Relaxed structures: W4NiGaS8

In W4NiGaS8, every Ni atom was replaced by Pd or Pt. Each began in the structure of W4NiGaS8, and the atoms and the lattice relaxed within its symmetry.

W4NiGaS8 (F-43m), relaxed in r2SCAN (our DFT code):
{"group": "F-43m", "cell": {"a": 9.887}, "sites": [["Ga", "4c", 0.25, 0.25, 0.25], ["Ni", "4a", 0, 0, 0], ["S", "16e", 0.1145, 0.1145, 0.3855], ["S", "16e", 0.1203, 0.1203, 0.8797], ["W", "16e", 0.1476, 0.1476, 0.6476]]}

W4NiGaS8 (F-43m), relaxed in LDA (VASP):
{"group": "F-43m", "cell": {"a": 9.775}, "sites": [["Ga", "4c", 0.25, 0.25, 0.25], ["Ni", "4a", 0, 0, 0], ["S", "16e", 0.1133, 0.1133, 0.3867], ["S", "16e", 0.12, 0.12, 0.88], ["W", "16e", 0.1462, 0.1462, 0.6462]]}

W4NiGaS8 (F-43m), relaxed in r2SCAN-L (VASP):
{"group": "F-43m", "cell": {"a": 9.919}, "sites": [["Ga", "4c", 0.25, 0.25, 0.25], ["Ni", "4a", 0, 0, 0], ["S", "16e", 0.1145, 0.1145, 0.3855], ["S", "16e", 0.1203, 0.1203, 0.8797], ["W", "16e", 0.1474, 0.1474, 0.6474]]}

W4NiGaS8 (F-43m), relaxed in HSE06 (our DFT code):
{"group": "F-43m", "cell": {"a": 9.854}, "sites": [["Ga", "4c", 0.25, 0.25, 0.25], ["Ni", "4a", 0, 0, 0], ["S", "16e", 0.1139, 0.1139, 0.3861], ["S", "16e", 0.1205, 0.1205, 0.8795], ["W", "16e", 0.1475, 0.1475, 0.6475]]}

W4NiGaS8 (F-43m), relaxed in HSE12s (our DFT code):
{"group": "F-43m", "cell": {"a": 9.836}, "sites": [["Ga", "4c", 0.25, 0.25, 0.25], ["Ni", "4a", 0, 0, 0], ["S", "16e", 0.114, 0.114, 0.386], ["S", "16e", 0.1206, 0.1206, 0.8794], ["W", "16e", 0.1476, 0.1476, 0.6476]]}

W4PdGaS8 (F-43m), relaxed in PBEsol (our DFT code):
{"group": "F-43m", "cell": {"a": 9.997}, "sites": [["Ga", "4c", 0.25, 0.25, 0.25], ["Pd", "4a", 0, 0, 0], ["S", "16e", 0.1125, 0.1125, 0.3875], ["S", "16e", 0.1254, 0.1254, 0.8746], ["W", "16e", 0.1465, 0.1465, 0.6465]]}

W4PdGaS8 (F-43m), relaxed in HSE06 (our DFT code):
{"group": "F-43m", "cell": {"a": 10.036}, "sites": [["Ga", "4c", 0.25, 0.25, 0.25], ["Pd", "4a", 0, 0, 0], ["S", "16e", 0.1137, 0.1137, 0.3863], ["S", "16e", 0.1257, 0.1257, 0.8743], ["W", "16e", 0.1478, 0.1478, 0.6478]]}

W4PdGaS8 (F-43m), relaxed in HSE12s (our DFT code):
{"group": "F-43m", "cell": {"a": 10.018}, "sites": [["Ga", "4c", 0.25, 0.25, 0.25], ["Pd", "4a", 0, 0, 0], ["S", "16e", 0.1139, 0.1139, 0.3861], ["S", "16e", 0.1258, 0.1258, 0.8742], ["W", "16e", 0.1479, 0.1479, 0.6479]]}

W4PtGaS8 (F-43m), relaxed in PBEsol (our DFT code):
{"group": "F-43m", "cell": {"a": 10.001}, "sites": [["Ga", "4c", 0.25, 0.25, 0.25], ["Pt", "4a", 0, 0, 0], ["S", "16e", 0.1125, 0.1125, 0.3875], ["S", "16e", 0.1257, 0.1257, 0.8743], ["W", "16e", 0.1464, 0.1464, 0.6464]]}

W4PtGaS8 (F-43m), relaxed in LDA (VASP):
{"group": "F-43m", "cell": {"a": 9.959}, "sites": [["Ga", "4c", 0.25, 0.25, 0.25], ["Pt", "4a", 0, 0, 0], ["S", "16e", 0.1127, 0.1127, 0.3873], ["S", "16e", 0.1257, 0.1257, 0.8743], ["W", "16e", 0.146, 0.146, 0.646]]}

W4PtGaS8 (F-43m), relaxed in r2SCAN-L (VASP):
{"group": "F-43m", "cell": {"a": 10.101}, "sites": [["Ga", "4c", 0.25, 0.25, 0.25], ["Pt", "4a", 0, 0, 0], ["S", "16e", 0.1142, 0.1142, 0.3858], ["S", "16e", 0.1259, 0.1259, 0.8741], ["W", "16e", 0.1473, 0.1473, 0.6473]]}

W4PtGaS8 (F-43m), relaxed in HSE06 (our DFT code):
{"group": "F-43m", "cell": {"a": 10.031}, "sites": [["Ga", "4c", 0.25, 0.25, 0.25], ["Pt", "4a", 0, 0, 0], ["S", "16e", 0.1137, 0.1137, 0.3863], ["S", "16e", 0.1259, 0.1259, 0.8741], ["W", "16e", 0.1476, 0.1476, 0.6476]]}

W4PtGaS8 (F-43m), relaxed in HSE12s (our DFT code):
{"group": "F-43m", "cell": {"a": 10.012}, "sites": [["Ga", "4c", 0.25, 0.25, 0.25], ["Pt", "4a", 0, 0, 0], ["S", "16e", 0.1139, 0.1139, 0.3861], ["S", "16e", 0.1259, 0.1259, 0.8741], ["W", "16e", 0.1477, 0.1477, 0.6477]]}
